Relaxed surfaces of Ti2Si3Ge (Amm2)

Miller indices refer to the conventional cell with roughly a = 3.6 Å, b = 3.6 Å, c = 13.7 Å. A slab's termination, or an adsorbate's site, needn't be the most stable one. Unless it was free, the lattice is the bulk crystal's, which may come from another functional.

A (113) slab (5 Ge, 15 Si and 10 Ti atoms), relaxed in r2SCAN with the first 6 atoms held:
30
Lattice="5.0607 0 0 -1.3043 7.8477 0 0 0 23.9154" pbc="T T F"
Si 3.809 0.067 11.779
Ti 1.252 5.392 11.831
Ge 0 3.004 11.957
Si 2.53 3.009 11.959
Ti 1.278 0.62 12.085
Si 3.782 5.945 12.136
Si 3.744 2.468 7.223
Ge -0.056 5.44 7.294
Si 2.471 5.495 7.421
Si 0.026 0.57 7.531
Ti 2.571 0.032 7.575
Ti 1.222 3.002 7.755
Si 1.247 1.213 9.558
Ti 3.772 6.645 9.647
Ge 2.524 4.238 9.68
Si -0.018 4.275 9.657
Ti 3.81 1.818 9.851
Si 1.235 7.097 9.931
Si -0.01 6.76 13.983
Ti 3.785 4.194 14.064
Ge 2.553 1.76 14.229
Si 0.01 1.753 14.268
Ti 2.52 7.216 14.273
Si 1.287 4.799 14.356
Ti 1.293 3.014 16.159
Ti -0.035 5.981 16.34
Si 2.501 5.445 16.386
Si 2.527 0.534 16.514
Ge 0.002 0.567 16.613
Si 3.84 3.541 16.691

A (001) slab (2 Ge, 6 Si and 4 Ti atoms), relaxed in r2SCAN with the first 4 atoms held:
12
Lattice="3.56 0 0 0 3.5969 0 0 0 26.4126" pbc="T T F"
Si 0 0 11.562
Ti 1.78 1.798 12.194
Ge 1.78 0 14.219
Si 0 1.798 14.224
Ge 0 0 7.039
Si 1.78 1.798 7.563
Ti 1.78 0 9.489
Si 0 1.798 9.93
Ti 0 0 16.248
Si 1.78 1.798 16.976
Si 1.78 0 18.72
Ti 0 1.798 18.861

A (102) slab (5 Ge, 15 Si and 10 Ti atoms), relaxed in r2SCAN with the first 12 atoms held:
30
Lattice="3.56 0 0 -1.78 7.7536 0 0 0 29.7587" pbc="T T F"
Ti 0 1.247 11.837
Si 0 3.874 12.491
Si 0 7.067 12.849
Si 1.78 1.522 13.723
Ge 1.78 4.713 14.082
Ti 1.78 7.342 14.736
Ti 0 2.915 15.023
Si 0 5.542 15.678
Si 1.78 0.982 16.036
Si 1.78 3.19 16.909
Ge 1.78 6.382 17.268
Ti 0 1.256 17.922
Si 0 5.702 7.419
Ge 1.78 1.433 7.514
Ti 1.78 4.037 8.421
Ti 1.78 7.257 8.705
Si 0 2.141 9.12
Si 0 5.466 9.71
Si 0 7.698 10.505
Ge 1.78 3.04 10.859
Ti 1.78 5.682 11.58
Ti 0 4.574 18.181
Si 0 7.222 18.899
Si 1.78 2.568 19.247
Si 1.78 4.789 20.055
Ge 0 0.333 20.617
Ti 0 2.994 21.065
Ti 0 6.21 21.331
Si 1.78 1.09 22.179
Si 1.78 4.551 22.344

A (100) slab (4 Ge, 12 Si and 8 Ti atoms), relaxed in r2SCAN with the first 12 atoms held:
24
Lattice="3.56 0 0 -1.78 6.8689 0 0 0 27.289" pbc="T T F"
Si 1.78 0.776 10.947
Si 0 3.431 10.947
Ti 1.78 5.462 10.947
Ti 0 1.407 12.745
Ge 1.78 3.437 12.745
Si 0 6.093 12.745
Si 1.78 0.776 14.544
Si 0 3.431 14.544
Ti 1.78 5.462 14.544
Ti 0 1.407 16.342
Ge 1.78 3.437 16.342
Si 0 6.093 16.342
Si 1.78 0.592 7.265
Si 0 3.454 7.307
Ti 1.78 5.496 7.468
Ti 0 1.369 9.131
Ge 1.78 3.412 9.061
Si 0 6.099 9.168
Si 1.78 0.781 18.109
Ti 1.78 5.494 18.157
Si 0 3.458 18.262
Ti 0 1.365 19.796
Ge 1.78 3.432 20.019
Si 0 6.29 20.005

A (104) slab (5 Ge, 15 Si and 10 Ti atoms), relaxed in r2SCAN with the first 12 atoms held:
30
Lattice="3.56 0 0 -1.78 9.9464 0 0 0 27" pbc="T T F"
Ti 1.78 5.073 11.413
Ge 1.78 2.373 11.636
Si 0 6.809 12.198
Si 0 9.182 12.318
Si 0 3.67 12.882
Ti 0 0.972 13.104
Ti 1.78 7.674 13.897
Ge 1.78 4.975 14.12
Si 0 9.411 14.682
Si 1.78 1.837 14.802
Si 0 6.272 15.366
Ti 0 3.573 15.587
Si 0 3.804 7.473
Si 1.78 8.108 8.082
Ti 1.78 5.584 8.286
Ge 0 9.724 8.858
Ti 1.78 2.512 8.984
Si 0 4.265 9.75
Si 0 6.701 9.736
Si 0 1.006 10.341
Ti 1.78 8.311 10.705
Ti 0 0.342 16.3
Ge 1.78 7.628 16.679
Si 1.78 4.37 17.248
Si 1.78 1.937 17.265
Ti 0 6.11 18.008
Si 0 8.923 18.019
Ti 0 3.048 18.71
Ge 0 0.45 19.064
Si 1.78 4.828 19.524
